Relaxed point defects in InGaAsP (R3m)

Each is one defect in a periodic cell, named by the atoms that it adds and removes. Nearby atoms may have rearranged, and its site needn't be the most stable one. Unless it was free, the lattice is the bulk crystal's, which may come from another functional.

Mo in place of one In atom (As12Ga12In11MoP12, charge +3), loosely relaxed in r2SCAN+rVV10:
48
Lattice="-8.1306 2.3471 -6.7053 -2.0326 -8.2149 -6.7053 -10.1633 1.1736 6.7053" pbc="T T T"
Mo -10.112 -5.842 -13.344
P -10.159 -5.869 -10.937
Ga -10.181 -3.476 -10.206
As -10.191 -3.47 -7.756
As -3.838 -7.18 -7.723
As -6.207 -3.584 -7.747
As -14.302 -3.487 -7.734
As -8.136 0.263 -7.723
In -8.256 -4.763 -6.702
In -16.265 -4.741 -6.657
In -4.113 -4.662 -6.702
In -12.259 -4.645 -6.713
In -6.089 -1.232 -6.702
In -14.187 -1.15 -6.678
In -10.166 -1.144 -6.672
P -12.194 -4.673 -4.155
P -8.162 -4.715 -4.157
P -4.097 -4.695 -4.165
P -6.112 -1.202 -4.165
P -16.243 -4.7 -4.117
P -18.29 -1.153 -4.118
P -14.229 -1.173 -4.144
P -10.156 -1.177 -4.14
P -12.197 2.352 -4.14
Ga -14.192 -5.877 -3.548
Ga -10.177 -5.872 -3.531
Ga -6.118 -5.869 -3.468
Ga -8.138 -2.368 -3.469
Ga -16.253 -2.342 -3.47
Ga -12.198 -2.332 -3.463
Ga -4.062 -2.347 -3.509
Ga -6.064 1.132 -3.494
Ga -14.221 1.165 -3.464
Ga -10.184 1.162 -3.465
As -4.029 -2.327 -1.067
As -10.294 -5.935 -0.981
As -8.134 -2.421 -1.03
As -12.208 -2.342 -1.026
As -6.062 1.126 -1.046
As -14.231 1.167 -1.028
As -10.073 1.226 -1.025
In -10.204 -3.49 0.046
In -8.116 -0.073 -0.006
In -12.146 0.032 -0.041
In -4.037 -0.021 0.035
P -12.185 0.005 2.526
P -8.111 -0.002 2.549
Ga -10.15 -1.136 3.157

Mo in place of one In atom (As12Ga12In11MoP12, charge +1, atomic moments summing to 1.7 μB), loosely relaxed in r2SCAN+rVV10:
48
Lattice="-8.1306 2.3471 -6.7053 -2.0326 -8.2149 -6.7053 -10.1633 1.1736 6.7053" pbc="T T T"
P -10.151 -5.861 -10.922
Ga -10.171 -3.495 -10.176
As -3.915 -7.145 -7.708
As -14.274 -3.513 -7.736
As -10.173 -3.476 -7.735
As -6.149 -3.55 -7.734
As -8.146 0.182 -7.707
In -16.267 -4.729 -6.676
In -12.221 -4.663 -6.72
In -8.192 -4.73 -6.711
In -4.091 -4.711 -6.726
In -14.232 -1.175 -6.695
In -6.122 -1.186 -6.727
In -10.169 -1.125 -6.704
Mo -20.271 -4.663 -6.635
P -12.191 -4.685 -4.166
P -8.15 -4.708 -4.158
P -4.085 -4.698 -4.177
P -14.231 -1.174 -4.156
P -10.165 -1.169 -4.162
P -6.111 -1.19 -4.178
P -12.194 2.341 -4.161
P -16.245 -4.704 -4.126
P -18.293 -1.152 -4.128
Ga -14.192 -5.884 -3.493
Ga -10.17 -5.87 -3.487
Ga -6.105 -5.875 -3.47
Ga -8.137 -2.352 -3.472
Ga -4.072 -2.35 -3.5
Ga -16.259 -2.346 -3.459
Ga -12.194 -2.338 -3.462
Ga -14.223 1.173 -3.462
Ga -10.161 1.174 -3.467
Ga -6.081 1.151 -3.469
As -4.08 -2.355 -1.06
As -10.241 -5.911 -0.981
As -8.147 -2.393 -1.033
As -12.217 -2.34 -1.028
As -6.064 1.142 -1.028
As -14.234 1.159 -1.028
As -10.114 1.202 -1.026
In -10.202 -3.505 0.026
In -12.17 0.017 -0.038
In -8.116 -0.04 -0.016
In -4.026 -0.03 0.002
P -12.198 -0.001 2.514
P -8.121 0.004 2.537
Ga -10.159 -1.133 3.212

Mo in place of one In atom (As12Ga12In11MoP12, charge -1), loosely relaxed in r2SCAN+rVV10:
48
Lattice="-8.1306 2.3471 -6.7053 -2.0326 -8.2149 -6.7053 -10.1633 1.1736 6.7053" pbc="T T T"
P -10.153 -5.864 -11.143
Ga -10.15 -3.586 -10.219
As -10.164 -3.519 -7.763
As -3.97 -7.108 -7.687
As -14.226 -3.522 -7.743
As -6.111 -3.533 -7.747
As -8.136 0.108 -7.688
In -16.265 -4.686 -6.704
In -12.188 -4.705 -6.711
In -8.151 -4.706 -6.719
In -4.075 -4.714 -6.721
In -10.163 -1.17 -6.728
In -6.113 -1.179 -6.723
P -16.249 -4.692 -4.156
P -12.188 -4.698 -4.167
P -8.127 -4.695 -4.17
P -4.064 -4.698 -4.175
P -18.29 -1.165 -4.151
P -14.224 -1.173 -4.168
P -10.17 -1.175 -4.181
P -6.1 -1.172 -4.177
P -12.206 2.343 -4.181
Ga -6.087 -5.87 -3.485
Ga -4.077 -2.353 -3.485
Ga -16.26 -2.347 -3.477
Ga -12.183 -2.349 -3.469
Ga -8.127 -2.338 -3.489
Ga -14.225 1.182 -3.471
Ga -10.109 1.21 -3.53
Ga -6.141 1.217 -3.519
Ga -14.218 -5.869 -3.445
Ga -10.146 -5.86 -3.434
As -10.155 1.179 -1.065
As -6.105 1.173 -1.061
As -10.247 -5.92 -0.965
As -8.135 -2.354 -1.041
As -12.199 -2.348 -1.027
As -4.075 -2.348 -1.044
As -14.228 1.172 -1.029
In -10.164 -3.534 0.004
In -6.102 -3.522 -0.009
In -12.187 0.003 -0.017
In -8.139 0.003 -0.009
In -4.068 0.006 -0.024
P -12.211 -0.007 2.525
P -8.131 0.005 2.536
Ga -10.162 -1.161 3.258
Mo -10.149 1.177 6.646

Mo in place of one In atom (As12Ga12In11MoP12, charge -3), loosely relaxed in r2SCAN+rVV10:
48
Lattice="-8.1306 2.3471 -6.7053 -2.0326 -8.2149 -6.7053 -10.1633 1.1736 6.7053" pbc="T T T"
Mo -10.101 -5.815 -12.33
Ga -10.116 -3.532 -10.939
P -10.283 -5.919 -10.092
As -10.144 -3.45 -8.003
As -6.192 -3.559 -7.76
As -14.16 -3.522 -7.757
As -3.725 -7.242 -7.458
As -8.148 0.42 -7.459
In -8.286 -4.766 -6.775
In -4.143 -4.774 -6.806
In -12.057 -4.681 -6.757
In -10.071 -1.191 -6.789
In -6.22 -1.176 -6.807
In -16.222 -4.642 -6.719
P -4.116 -4.627 -4.245
P -10.217 -1.263 -4.211
P -14.244 -1.166 -4.164
P -6.083 -1.227 -4.246
Ga -6.098 1.244 -4.218
P -12.318 2.371 -4.214
P -16.087 -4.706 -4.143
P -12.148 -4.726 -4.138
P -8.177 -4.707 -4.148
P -18.231 -0.997 -4.142
Ga -10.307 1.109 -3.721
Ga -6.094 -5.825 -3.505
Ga -16.285 -2.346 -3.492
Ga -8.108 -2.342 -3.504
Ga -4.1 -2.349 -3.457
Ga -12.213 -2.384 -3.446
Ga -14.288 1.204 -3.45
Ga -14.115 -5.887 -3.258
Ga -10.176 -5.857 -3.21
As -6.043 1.182 -1.301
As -8.109 -2.268 -1.052
As -10.218 1.16 -1.099
As -12.215 -2.351 -0.996
As -4.036 -2.315 -1.015
As -14.254 1.176 -0.999
As -10.365 -5.974 -0.672
In -8.066 0.136 -0.057
In -4.049 0.112 -0.087
In -10.108 -3.499 -0.013
In -6.087 -3.501 -0.03
In -12.199 0.012 0.057
P -12.203 0.014 2.621
P -8.154 0.083 2.563
Ga -10.14 -1.042 3.446

Mo in place of one In atom (As12Ga12In11MoP12, charge -2, atomic moments summing to 2.2 μB), loosely relaxed in r2SCAN+rVV10:
48
Lattice="-8.1306 2.3471 -6.7053 -2.0326 -8.2149 -6.7053 -10.1633 1.1736 6.7053" pbc="T T T"
Mo -10.109 -5.846 -13.273
P -10.206 -5.878 -10.907
Ga -10.166 -3.561 -10.197
As -6.095 -3.531 -7.774
As -3.88 -7.138 -7.705
As -14.241 -3.529 -7.744
As -10.14 -3.463 -7.74
As -8.112 0.193 -7.708
In -16.329 -4.694 -6.761
In -4.088 -4.763 -6.732
In -12.173 -4.663 -6.726
In -8.133 -4.703 -6.742
In -6.16 -1.177 -6.735
In -10.108 -1.11 -6.722
P -16.29 -4.705 -4.201
P -12.184 -4.697 -4.185
P -8.093 -4.68 -4.193
P -4.062 -4.698 -4.174
P -18.314 -1.191 -4.197
P -14.241 -1.181 -4.18
P -10.172 -1.163 -4.168
P -6.107 -1.168 -4.177
P -12.196 2.339 -4.171
Ga -6.076 -5.863 -3.483
Ga -14.242 -5.842 -3.451
Ga -10.128 -5.843 -3.497
Ga -16.284 -2.363 -3.504
Ga -12.196 -2.358 -3.48
Ga -8.119 -2.337 -3.485
Ga -4.073 -2.346 -3.486
Ga -14.239 1.18 -3.484
Ga -10.163 1.18 -3.469
Ga -6.149 1.2 -3.515
As -10.293 -5.952 -1.063
As -6.054 1.16 -1.051
As -8.146 -2.368 -1.041
As -12.222 -2.349 -1.035
As -4.066 -2.342 -1.036
As -14.243 1.147 -1.04
As -10.152 1.18 -1.013
In -10.198 -3.591 -0.053
In -6.093 -3.521 -0.021
In -12.202 -0.004 -0.003
In -8.098 -0.007 -0.024
In -3.994 0.029 -0.023
P -12.208 -0.003 2.533
P -8.128 0.011 2.52
Ga -10.154 -1.19 3.249

Mo in place of one In atom (As12Ga12In11MoP12, atomic moments summing to 2.4 μB), loosely relaxed in r2SCAN+rVV10:
48
Lattice="-8.1306 2.3471 -6.7053 -2.0326 -8.2149 -6.7053 -10.1633 1.1736 6.7053" pbc="T T T"
Mo -10.103 -5.841 -13.191
P -10.16 -5.857 -10.754
Ga -10.171 -3.487 -10.156
As -3.861 -7.174 -7.73
As -14.286 -3.517 -7.749
As -6.14 -3.548 -7.744
As -10.173 -3.429 -7.716
As -8.138 0.235 -7.737
In -6.154 -1.17 -6.75
In -4.089 -4.752 -6.748
In -16.311 -4.717 -6.707
In -8.196 -4.732 -6.74
In -12.22 -4.646 -6.73
In -10.127 -1.073 -6.7
P -16.252 -4.705 -4.151
P -12.195 -4.686 -4.185
P -8.142 -4.699 -4.186
P -4.081 -4.698 -4.187
P -18.303 -1.16 -4.154
P -14.232 -1.176 -4.167
P -10.167 -1.156 -4.156
P -6.11 -1.183 -4.188
P -12.186 2.34 -4.158
Ga -14.204 -5.878 -3.482
Ga -10.165 -5.87 -3.49
Ga -6.108 -5.865 -3.486
Ga -8.134 -2.352 -3.486
Ga -16.27 -2.35 -3.472
Ga -12.194 -2.347 -3.469
Ga -4.074 -2.349 -3.498
Ga -14.227 1.176 -3.472
Ga -6.076 1.155 -3.455
Ga -10.166 1.175 -3.425
As -4.077 -2.351 -1.055
As -10.29 -5.947 -1.021
As -8.159 -2.401 -1.045
As -12.219 -2.342 -1.032
As -6.03 1.122 -1.015
As -14.234 1.151 -1.034
As -10.127 1.196 -0.99
In -10.209 -3.56 -0.005
In -6.101 -3.52 -0.004
In -12.183 0.007 -0.019
In -8.103 -0.047 -0.028
In -3.967 -0.015 0.003
P -12.205 -0.006 2.516
P -8.122 -0.003 2.517
Ga -10.158 -1.15 3.219

Mo in place of one In atom (As12Ga12In11MoP12, charge +2, atomic moments summing to 0.9 μB), loosely relaxed in r2SCAN+rVV10:
48
Lattice="-8.1306 2.3471 -6.7053 -2.0326 -8.2149 -6.7053 -10.1633 1.1736 6.7053" pbc="T T T"
P -10.162 -5.843 -10.932
Ga -10.175 -3.476 -10.181
As -3.909 -7.208 -7.724
As -6.18 -3.576 -7.744
As -14.284 -3.499 -7.74
As -10.166 -3.463 -7.74
As -8.171 0.257 -7.724
In -8.223 -4.758 -6.708
In -16.267 -4.731 -6.68
In -4.095 -4.703 -6.716
In -12.228 -4.628 -6.721
In -14.217 -1.163 -6.689
In -6.122 -1.218 -6.711
In -10.165 -1.135 -6.678
Mo -20.274 -4.646 -6.639
P -12.194 -4.664 -4.168
P -8.157 -4.705 -4.16
P -4.092 -4.695 -4.174
P -14.234 -1.167 -4.154
P -6.115 -1.192 -4.171
P -12.206 2.353 -4.163
P -16.252 -4.692 -4.132
P -10.162 -1.165 -4.146
P -18.295 -1.145 -4.129
Ga -14.196 -5.858 -3.528
Ga -10.178 -5.86 -3.529
Ga -6.114 -5.867 -3.471
Ga -8.14 -2.355 -3.465
Ga -16.261 -2.335 -3.47
Ga -12.2 -2.324 -3.458
Ga -4.063 -2.344 -3.516
Ga -14.231 1.176 -3.474
Ga -10.188 1.175 -3.471
Ga -6.079 1.151 -3.492
As -4.053 -2.356 -1.073
As -10.258 -5.928 -0.992
As -8.153 -2.406 -1.028
As -12.225 -2.333 -1.025
As -6.086 1.131 -1.049
As -14.263 1.165 -1.037
As -10.114 1.237 -1.033
In -12.175 0.043 -0.055
In -10.216 -3.501 0.029
In -8.14 -0.046 -0.03
In -4.059 -0.035 0.003
P -12.193 0.022 2.512
P -8.121 0.013 2.528
Ga -10.156 -1.123 3.175

Mo in place of one In atom (As12Ga12In11MoP12, charge +1, atomic moments summing to 1.8 μB), relaxed in HSE06:
48
Lattice="-8.1306 2.3471 -6.7053 -2.0326 -8.2149 -6.7053 -10.1633 1.1736 6.7053" pbc="T T T"
Mo -10.108 -5.836 -13.319
P -10.156 -5.861 -10.917
Ga -10.168 -3.491 -10.182
As -3.891 -7.161 -7.7
As -14.273 -3.52 -7.728
As -10.165 -3.468 -7.736
As -6.131 -3.539 -7.721
As -8.147 0.211 -7.702
In -16.286 -4.727 -6.681
In -12.21 -4.664 -6.72
In -8.179 -4.723 -6.715
In -4.079 -4.729 -6.726
In -14.232 -1.175 -6.697
In -6.133 -1.167 -6.725
In -10.159 -1.112 -6.706
P -12.194 -4.689 -4.168
P -8.154 -4.706 -4.165
P -4.086 -4.703 -4.181
P -14.233 -1.173 -4.158
P -10.165 -1.177 -4.168
P -6.111 -1.188 -4.181
P -12.194 2.345 -4.168
P -16.242 -4.703 -4.136
P -18.289 -1.154 -4.137
Ga -14.194 -5.884 -3.483
Ga -10.174 -5.876 -3.497
Ga -6.111 -5.873 -3.469
Ga -8.138 -2.354 -3.468
Ga -4.075 -2.355 -3.498
Ga -16.257 -2.347 -3.453
Ga -12.197 -2.341 -3.465
Ga -14.223 1.174 -3.465
Ga -10.168 1.167 -3.477
Ga -6.078 1.154 -3.48
As -4.074 -2.352 -1.055
As -10.27 -5.928 -0.99
As -8.153 -2.386 -1.022
As -12.218 -2.345 -1.026
As -6.055 1.144 -1.035
As -14.239 1.159 -1.025
As -10.121 1.199 -1.032
In -10.209 -3.523 0.023
In -12.172 0.016 -0.031
In -8.114 -0.028 -0.015
In -4.011 -0.027 0
P -12.2 0.001 2.523
P -8.129 -0.005 2.538
Ga -10.165 -1.136 3.22

Mo in place of one In atom (As12Ga12In11MoP12, atomic moments summing to 2.5 μB), loosely relaxed in HSE06:
48
Lattice="-8.1306 2.3471 -6.7053 -2.0326 -8.2149 -6.7053 -10.1633 1.1736 6.7053" pbc="T T T"
Mo -10.116 -5.845 -13.165
P -10.163 -5.855 -10.735
Ga -10.166 -3.482 -10.155
As -3.837 -7.174 -7.735
As -14.282 -3.527 -7.737
As -6.121 -3.537 -7.735
As -10.166 -3.422 -7.712
As -8.129 0.26 -7.743
In -6.163 -1.152 -6.752
In -4.077 -4.765 -6.749
In -16.34 -4.703 -6.719
In -12.208 -4.651 -6.725
In -8.179 -4.72 -6.744
In -10.112 -1.058 -6.705
P -16.255 -4.708 -4.167
P -12.196 -4.688 -4.181
P -8.137 -4.697 -4.194
P -4.081 -4.704 -4.191
P -18.296 -1.166 -4.17
P -14.237 -1.174 -4.17
P -10.164 -1.161 -4.162
P -6.112 -1.179 -4.194
P -12.186 2.339 -4.163
Ga -14.208 -5.876 -3.477
Ga -10.162 -5.87 -3.498
Ga -6.108 -5.868 -3.479
Ga -16.268 -2.355 -3.471
Ga -8.133 -2.353 -3.479
Ga -4.079 -2.354 -3.5
Ga -12.196 -2.345 -3.473
Ga -14.228 1.177 -3.471
Ga -6.076 1.158 -3.454
Ga -10.168 1.171 -3.426
As -4.069 -2.348 -1.052
As -10.338 -5.972 -1.043
As -12.215 -2.352 -1.032
As -8.165 -2.392 -1.031
As -6.02 1.125 -1.012
As -14.24 1.16 -1.029
As -10.142 1.188 -0.989
In -10.213 -3.59 -0.017
In -6.102 -3.522 -0.007
In -12.194 -0.001 -0.013
In -8.103 -0.033 -0.022
In -3.945 -0.009 -0.001
P -12.208 -0.005 2.525
P -8.129 -0.006 2.522
Ga -10.164 -1.158 3.223

Mo in place of one In atom (As12Ga12In11MoP12, charge +3), loosely relaxed in HSE06:
48
Lattice="-8.1306 2.3471 -6.7053 -2.0326 -8.2149 -6.7053 -10.1633 1.1736 6.7053" pbc="T T T"
Mo -10.119 -5.845 -13.31
P -10.166 -5.866 -10.935
Ga -10.181 -3.465 -10.209
As -10.18 -3.468 -7.756
As -3.8 -7.203 -7.717
As -6.187 -3.573 -7.737
As -14.304 -3.491 -7.73
As -8.137 0.31 -7.721
In -8.236 -4.753 -6.7
In -16.28 -4.737 -6.657
In -4.098 -4.676 -6.7
In -12.25 -4.647 -6.716
In -14.193 -1.153 -6.68
In -6.094 -1.214 -6.7
In -10.159 -1.138 -6.675
P -12.19 -4.68 -4.16
P -8.162 -4.708 -4.157
P -4.103 -4.696 -4.169
P -10.163 -1.184 -4.15
P -6.111 -1.206 -4.169
P -16.245 -4.702 -4.119
P -18.285 -1.155 -4.122
P -14.226 -1.168 -4.147
P -12.197 2.35 -4.149
Ga -14.189 -5.877 -3.548
Ga -10.176 -5.876 -3.536
Ga -6.124 -5.873 -3.468
Ga -8.143 -2.364 -3.467
Ga -4.063 -2.351 -3.501
Ga -16.245 -2.341 -3.468
Ga -12.202 -2.339 -3.466
Ga -6.063 1.129 -3.502
Ga -14.223 1.169 -3.467
Ga -10.193 1.151 -3.472
As -4.025 -2.325 -1.057
As -6.054 1.135 -1.051
As -10.34 -5.961 -0.976
As -8.14 -2.419 -1.022
As -12.206 -2.35 -1.025
As -14.238 1.172 -1.027
As -10.08 1.222 -1.03
In -10.208 -3.504 0.047
In -8.114 -0.063 -0.011
In -12.152 0.028 -0.041
In -4.029 -0.017 0.032
P -12.189 0.007 2.527
P -8.117 -0.003 2.546
Ga -10.155 -1.134 3.152

Mo in place of one In atom (As12Ga12In11MoP12, charge -1), loosely relaxed in HSE06:
48
Lattice="-8.1306 2.3471 -6.7053 -2.0326 -8.2149 -6.7053 -10.1633 1.1736 6.7053" pbc="T T T"
P -10.157 -5.856 -11.115
Ga -10.151 -3.576 -10.217
As -10.163 -3.507 -7.758
As -3.952 -7.109 -7.682
As -14.226 -3.526 -7.741
As -6.102 -3.526 -7.748
As -8.13 0.127 -7.686
In -16.283 -4.681 -6.712
In -12.186 -4.704 -6.713
In -8.143 -4.702 -6.726
In -4.071 -4.722 -6.726
In -10.149 -1.152 -6.731
P -16.257 -4.702 -4.163
P -12.191 -4.702 -4.169
P -8.135 -4.696 -4.179
P -4.068 -4.701 -4.18
P -18.289 -1.169 -4.166
P -14.227 -1.169 -4.169
P -10.168 -1.179 -4.182
P -6.099 -1.173 -4.181
P -12.198 2.343 -4.184
Ga -6.094 -5.87 -3.487
Ga -16.261 -2.352 -3.483
Ga -12.185 -2.351 -3.473
Ga -4.073 -2.354 -3.491
Ga -8.126 -2.341 -3.484
Ga -14.224 1.188 -3.473
Ga -10.107 1.204 -3.531
Ga -6.148 1.213 -3.518
Ga -14.223 -5.866 -3.434
Ga -10.151 -5.862 -3.429
As -10.164 1.173 -1.064
As -6.093 1.168 -1.059
As -10.271 -5.935 -0.968
As -12.197 -2.35 -1.028
As -8.136 -2.348 -1.032
As -4.071 -2.347 -1.048
As -14.23 1.175 -1.027
In -10.166 -3.552 -0.007
In -6.1 -3.522 -0.011
In -16.284 0.005 -0.022
In -12.193 0 -0.013
In -8.135 0.008 -0.01
In -4.045 0.009 -0.028
P -12.202 -0.002 2.533
P -8.137 0.004 2.535
Ga -10.162 -1.171 3.268
Mo -10.159 1.172 6.668

Mo in place of one In atom (As12Ga12In11MoP12, charge -3), loosely relaxed in HSE06:
48
Lattice="-8.1306 2.3471 -6.7053 -2.0326 -8.2149 -6.7053 -10.1633 1.1736 6.7053" pbc="T T T"
Mo -10.094 -5.811 -12.336
Ga -10.114 -3.535 -10.943
P -10.301 -5.93 -10.114
As -10.148 -3.463 -8.001
As -14.173 -3.514 -7.752
As -6.174 -3.549 -7.754
As -8.14 0.43 -7.451
As -3.712 -7.239 -7.448
In -8.268 -4.757 -6.775
In -4.133 -4.771 -6.803
In -12.07 -4.68 -6.758
In -10.068 -1.188 -6.797
In -6.212 -1.168 -6.803
In -16.229 -4.641 -6.72
P -4.115 -4.629 -4.247
P -10.221 -1.261 -4.223
P -14.25 -1.167 -4.161
P -6.081 -1.226 -4.247
Ga -6.1 1.247 -4.22
P -12.316 2.367 -4.226
P -16.087 -4.709 -4.146
P -12.15 -4.723 -4.141
P -8.176 -4.702 -4.143
P -18.23 -0.995 -4.147
Ga -10.323 1.1 -3.704
Ga -6.094 -5.83 -3.503
Ga -16.289 -2.35 -3.49
Ga -8.112 -2.335 -3.5
Ga -4.097 -2.349 -3.458
Ga -12.215 -2.381 -3.448
Ga -14.284 1.202 -3.449
Ga -14.115 -5.889 -3.252
Ga -10.179 -5.862 -3.211
As -6.054 1.184 -1.299
As -10.215 1.161 -1.097
As -12.214 -2.343 -0.994
As -8.108 -2.281 -1.044
As -4.038 -2.316 -1.013
As -14.246 1.176 -0.994
As -10.37 -5.976 -0.673
In -8.071 0.125 -0.059
In -4.045 0.114 -0.094
In -10.112 -3.501 -0.015
In -6.084 -3.5 -0.023
In -12.196 0.014 0.057
P -12.204 0.015 2.612
P -8.151 0.076 2.559
Ga -10.143 -1.041 3.45

Mo in place of one In atom (As12Ga12In11MoP12, charge -2, atomic moments summing to 2.5 μB), loosely relaxed in HSE06:
48
Lattice="-8.1306 2.3471 -6.7053 -2.0326 -8.2149 -6.7053 -10.1633 1.1736 6.7053" pbc="T T T"
Mo -10.101 -5.847 -13.013
P -10.146 -5.849 -10.624
Ga -10.164 -3.505 -10.19
As -14.282 -3.545 -7.754
As -6.088 -3.524 -7.755
As -3.797 -7.182 -7.722
As -10.16 -3.416 -7.73
As -8.11 0.287 -7.733
In -16.385 -4.691 -6.753
In -12.192 -4.668 -6.761
In -8.151 -4.708 -6.774
In -10.061 -1.049 -6.727
P -16.257 -4.709 -4.197
P -12.192 -4.691 -4.216
P -8.117 -4.687 -4.216
P -4.075 -4.698 -4.21
P -18.306 -1.165 -4.202
P -14.234 -1.179 -4.201
P -10.17 -1.173 -4.181
P -6.108 -1.18 -4.215
P -12.208 2.338 -4.18
Ga -10.158 -5.866 -3.475
Ga -6.102 -5.865 -3.499
Ga -16.284 -2.361 -3.492
Ga -12.191 -2.361 -3.497
Ga -8.126 -2.353 -3.497
Ga -4.08 -2.355 -3.496
Ga -14.249 1.18 -3.498
Ga -10.164 1.178 -3.52
Ga -6.092 1.172 -3.501
Ga -14.226 -5.849 -3.442
As -14.237 1.156 -1.05
As -10.382 -6 -1.043
As -8.179 -2.387 -1.048
As -12.214 -2.345 -1.048
As -4.052 -2.336 -1.046
As -6.008 1.127 -1.037
As -10.165 1.174 -1.047
In -14.233 -3.635 -0.072
In -16.357 0.043 -0.076
In -8.106 -0.012 -0.064
In -10.224 -3.637 -0.049
In -6.101 -3.524 -0.048
In -12.197 0.001 -0.004
In -3.914 0.033 -0.022
P -12.212 -0.007 2.536
P -8.136 0 2.482
Ga -10.153 -1.182 3.254

Mo in place of one In atom (As12Ga12In11MoP12, charge +2, atomic moments summing to 0.9 μB), loosely relaxed in HSE06:
48
Lattice="-8.1306 2.3471 -6.7053 -2.0326 -8.2149 -6.7053 -10.1633 1.1736 6.7053" pbc="T T T"
Mo -10.122 -5.826 -13.33
P -10.154 -5.837 -10.941
Ga -10.174 -3.466 -10.189
As -3.881 -7.225 -7.722
As -6.16 -3.563 -7.735
As -14.283 -3.506 -7.732
As -10.16 -3.462 -7.744
As -8.184 0.285 -7.723
In -16.283 -4.727 -6.68
In -8.204 -4.745 -6.706
In -4.082 -4.717 -6.714
In -12.219 -4.64 -6.726
In -14.223 -1.165 -6.691
In -6.127 -1.195 -6.709
In -10.164 -1.127 -6.679
P -12.193 -4.672 -4.171
P -8.159 -4.703 -4.159
P -4.097 -4.696 -4.179
P -14.233 -1.164 -4.157
P -10.166 -1.168 -4.153
P -6.119 -1.192 -4.175
P -12.206 2.352 -4.169
P -16.247 -4.693 -4.136
P -18.291 -1.141 -4.131
Ga -14.192 -5.866 -3.528
Ga -10.18 -5.866 -3.527
Ga -6.118 -5.87 -3.468
Ga -8.145 -2.354 -3.46
Ga -16.257 -2.335 -3.469
Ga -12.202 -2.33 -3.463
Ga -4.072 -2.348 -3.505
Ga -14.232 1.178 -3.474
Ga -10.188 1.174 -3.486
Ga -6.073 1.15 -3.497
As -4.051 -2.349 -1.06
As -6.075 1.14 -1.05
As -10.297 -5.943 -0.98
As -8.156 -2.399 -1.02
As -12.221 -2.345 -1.025
As -14.265 1.169 -1.033
As -10.123 1.226 -1.044
In -12.178 0.034 -0.053
In -10.217 -3.513 0.032
In -8.136 -0.035 -0.034
In -4.048 -0.03 0.004
P -12.203 0.014 2.514
P -8.125 0.01 2.523
Ga -10.159 -1.116 3.174
